Relaxed structures: P21/m Ta2Se3(10-1) on P42/nmc HfO2(001)

3 cells of Ta2Se3(10-1) on 8 of HfO2(001), with [010] along [110]; the film is strained by +1.7% and −1.6% in the plane and +0.0% along its normal. The learned potential PET-MAD placed the film on the substrate, for up to three pairs of terminations. DFT then relaxed up to 6 Å on each side of the interface, with the rest of the substrate held and the rest of the film rigid, and the same atoms of each slab alone.

The interface (56 Hf, 112 O, 36 Se and 24 Ta atoms), relaxed in r2SCAN+rVV10:
228
Lattice="7.1284 7.1284 0 -7.1284 7.1284 0 0 0 43.2" pbc="T T F"
O -1.809 3.572 6.804
O 1.755 3.572 6.804
O -5.373 7.136 6.804
O -1.809 7.136 6.804
O 1.755 7.136 6.804
O 5.319 7.136 6.804
O -1.809 10.7 6.804
O 1.755 10.7 6.804
Hf 1.76 1.789 7.748
Hf -1.805 5.354 7.748
Hf 1.76 5.354 7.748
Hf 5.324 5.354 7.748
Hf -1.805 8.918 7.748
Hf 1.76 8.918 7.748
Hf 5.324 8.918 7.748
Hf 1.76 12.482 7.748
O -0.021 1.791 8.681
O -3.586 5.355 8.681
O -0.022 5.355 8.681
O 3.543 5.355 8.681
O -3.586 8.92 8.681
O -0.021 8.92 8.681
O 3.543 8.92 8.681
O -0.021 12.484 8.681
O -1.803 3.571 9.413
O 1.761 3.571 9.413
O -5.367 7.135 9.413
O -1.803 7.135 9.413
O 1.761 7.135 9.413
O 5.325 7.135 9.413
O -1.803 10.699 9.413
O 1.761 10.699 9.413
Hf -0.024 3.565 10.386
Hf 3.541 3.565 10.386
Hf -3.588 7.129 10.386
Hf -0.024 7.129 10.386
Hf 3.541 7.129 10.386
Hf 7.105 7.129 10.386
Hf -0.024 10.693 10.386
Hf 3.541 10.693 10.386
O -0.004 1.783 11.385
O -3.569 5.347 11.385
O -0.004 5.347 11.385
O 3.56 5.347 11.385
O -3.569 8.911 11.385
O -0.004 8.911 11.385
O 3.56 8.911 11.385
O -0.004 12.476 11.385
O -1.78 3.565 11.982
O 1.784 3.564 11.982
O -5.345 7.129 11.982
O -1.78 7.129 11.982
O 1.784 7.129 11.982
O 5.348 7.129 11.982
O -1.78 10.693 11.982
O 1.784 10.693 11.982
Hf -1.782 1.782 12.996
Hf 1.782 1.782 12.996
Hf -5.346 5.346 12.996
Hf -1.782 5.346 12.996
Hf 1.782 5.346 12.996
Hf 5.346 5.346 12.996
Hf -1.782 8.911 12.996
Hf 1.782 8.911 12.996
O 0 1.782 14.034
O -3.564 5.346 14.034
O 0 5.346 14.034
O 3.564 5.346 14.034
O -3.564 8.911 14.034
O 0 8.911 14.034
O 3.564 8.911 14.034
O 0 12.475 14.034
O -1.782 3.564 14.534
O 1.782 3.564 14.534
O -5.346 7.129 14.534
O -1.782 7.128 14.534
O 1.782 7.129 14.534
O 5.346 7.128 14.534
O -1.782 10.693 14.534
O 1.782 10.693 14.534
Hf 0 0 15.572
Hf -3.564 3.564 15.572
Hf 0 3.564 15.572
Hf 3.564 3.564 15.572
Hf -3.564 7.129 15.572
Hf 0 7.128 15.572
Hf 3.564 7.128 15.572
Hf 0 10.693 15.572
O 0 1.782 16.61
O -3.564 5.346 16.61
O 0 5.346 16.61
O 3.564 5.346 16.61
O -3.564 8.911 16.61
O 0 8.911 16.61
O 3.564 8.911 16.61
O 0 12.475 16.61
O -1.782 3.564 17.11
O 1.782 3.564 17.11
O -5.346 7.129 17.11
O -1.782 7.128 17.11
O 1.782 7.129 17.11
O 5.346 7.128 17.11
O -1.782 10.693 17.11
O 1.782 10.693 17.11
Hf -1.782 1.782 18.148
Hf 1.782 1.782 18.148
Hf -5.346 5.346 18.148
Hf -1.782 5.346 18.148
Hf 1.782 5.346 18.148
Hf 5.346 5.346 18.148
Hf -1.782 8.911 18.148
Hf 1.782 8.911 18.148
O 0.007 1.81 19.159
O -0.003 5.32 19.151
O -3.571 5.373 19.166
O 3.562 5.374 19.155
O -3.556 8.884 19.169
O 0.004 8.926 19.173
O 3.569 8.902 19.162
O -0.006 12.458 19.157
O -1.82 3.582 19.744
O 1.785 3.567 19.728
O -1.787 7.119 19.745
O 5.34 7.133 19.732
O 1.766 10.704 19.739
O -5.384 7.135 19.764
O 1.75 7.119 19.753
O -1.818 10.693 19.767
Hf 0.009 3.56 20.702
Hf -3.557 7.139 20.728
Hf 3.573 7.139 20.72
Hf 0.004 10.69 20.732
Hf 3.553 10.693 20.75
Hf -0.013 0.022 20.759
Hf 3.553 3.555 20.767
Hf -0.003 7.136 20.758
O -0.471 1.809 21.639
O 3.107 8.905 21.648
O -0.199 5.331 21.667
O -3.832 5.364 21.701
O 3.382 5.358 21.677
O -3.971 8.899 21.688
O -0.401 8.916 21.699
O -0.209 12.478 21.68
O -2.224 3.58 22.515
O 1.432 3.559 22.47
O -2.163 7.12 22.505
O 1.357 7.12 22.546
O 4.971 7.137 22.505
O 1.379 10.693 22.517
O -5.783 7.169 22.566
O -2.191 10.687 22.564
Hf -1.773 1.801 23.381
Hf -2.538 5.346 23.444
Hf 1.047 5.325 23.43
Hf 4.634 5.361 23.446
Hf -5.31 8.938 23.433
Hf -1.763 8.902 23.42
Hf 1.768 8.909 23.396
Hf 1.063 12.483 23.432
O -0.024 1.884 24.271
O 2.859 5.333 24.313
O -0.723 5.371 24.311
O 3.526 8.913 24.27
O -4.279 5.312 24.409
O -3.554 8.839 24.359
O -0.034 8.941 24.411
O -0.673 12.478 24.355
Se 1.447 3.071 26.811
Se -1.997 4.186 26.939
Se 6.187 7.872 26.88
Se 0.389 6.563 26.977
Se 3.949 5.444 27.118
Se 2.739 8.929 27.111
Se -4.665 6.861 27.377
Se -2.32 9.225 27.386
Se 0.119 11.623 27.398
Ta -2.152 6.708 27.847
Ta 0.218 9.092 27.856
Ta 2.646 11.47 27.852
Ta 0.16 4.404 28.568
Ta 2.39 6.705 28.643
Ta 2.983 3.683 28.711
Ta 4.996 9.251 28.651
Ta 0.744 1.406 28.76
Ta 5.748 6.318 28.811
Ta -4.023 6.245 29.865
Ta -1.685 8.62 29.878
Ta 0.711 10.992 29.888
Se -1.489 6.076 30.211
Se 0.857 8.448 30.226
Se 3.265 10.83 30.225
Se 4.158 7.526 30.348
Se 1.767 5.099 30.444
Se -0.555 2.815 30.46
Se -1.881 11.226 30.546
Se -4.29 8.864 30.553
Se 0.512 13.617 30.598
Se -3.932 6.143 32.91
Se -1.555 8.519 32.91
Se 0.821 10.895 32.91
Se -0.52 5.105 33.004
Se 1.856 7.481 33.004
Se 4.233 9.857 33.004
Se 0.386 1.827 33.234
Se 2.762 4.203 33.234
Se 5.138 6.579 33.234
Ta -4.175 8.764 33.533
Ta -1.799 11.14 33.533
Ta 0.577 13.517 33.533
Ta -1.868 6.455 34.672
Ta 0.508 8.831 34.672
Ta 2.884 11.207 34.672
Ta -1.273 3.479 34.804
Ta 1.103 5.856 34.804
Ta 3.479 8.232 34.804
Ta 1.046 1.171 35.567
Ta 3.423 3.547 35.567
Ta 5.799 5.923 35.567
Se -3.576 8.166 36.056
Se -1.2 10.542 36.056
Se 1.176 12.918 36.056
Se 0.895 3.693 36.377
Se 3.271 6.069 36.377
Se 5.647 8.445 36.377
Se -2.613 4.828 36.51
Se -0.237 7.204 36.51
Se 2.139 9.58 36.51

The strained slab of P21/m Ta2Se3(10-1) alone (36 Se and 24 Ta atoms), relaxed in r2SCAN+rVV10:
60
Lattice="7.1284 7.1284 0 -7.1284 7.1284 0 0 0 23.04" pbc="T T F"
Se 1.449 3.083 6.65
Se 6.253 7.887 6.65
Se -1.993 4.205 6.753
Se 3.898 5.445 6.794
Se 0.38 6.584 6.794
Se 2.755 8.957 6.8
Se -4.651 6.86 7.197
Se -2.288 9.225 7.197
Se 0.117 11.625 7.195
Ta -2.127 6.701 7.677
Ta 0.246 9.091 7.682
Ta 2.641 11.465 7.678
Ta 0.144 4.394 8.402
Ta 2.516 6.805 8.42
Ta 4.954 9.201 8.407
Ta 3.023 3.725 8.535
Ta 5.627 6.314 8.54
Ta 0.76 1.443 8.577
Ta -4.044 6.257 9.694
Ta -1.677 8.639 9.701
Ta 0.702 11.016 9.7
Se -1.497 6.083 10.039
Se 0.874 8.465 10.045
Se 3.259 10.836 10.039
Se 1.776 5.168 10.203
Se 4.168 7.559 10.196
Se -0.591 2.806 10.25
Se -1.909 11.249 10.326
Se -4.294 8.875 10.361
Se 0.468 13.633 10.363
Se -3.945 6.157 12.706
Se -1.569 8.533 12.706
Se 0.807 10.909 12.706
Se -0.533 5.119 12.8
Se 1.843 7.495 12.8
Se 4.219 9.871 12.8
Se 0.372 1.84 13.03
Se 2.748 4.216 13.03
Se 5.125 6.593 13.03
Ta -4.189 8.778 13.329
Ta -1.813 11.154 13.329
Ta 0.564 13.53 13.329
Ta -1.882 6.468 14.468
Ta 0.494 8.845 14.468
Ta 2.871 11.221 14.468
Ta -1.287 3.493 14.6
Ta 1.089 5.87 14.6
Ta 3.465 8.246 14.6
Ta 1.033 1.185 15.363
Ta 3.409 3.561 15.363
Ta 5.785 5.937 15.363
Se -3.59 8.18 15.852
Se -1.213 10.556 15.852
Se 1.163 12.932 15.852
Se 0.881 3.707 16.174
Se 3.257 6.083 16.174
Se 5.633 8.459 16.174
Se -2.627 4.842 16.306
Se -0.251 7.218 16.306
Se 2.125 9.594 16.306
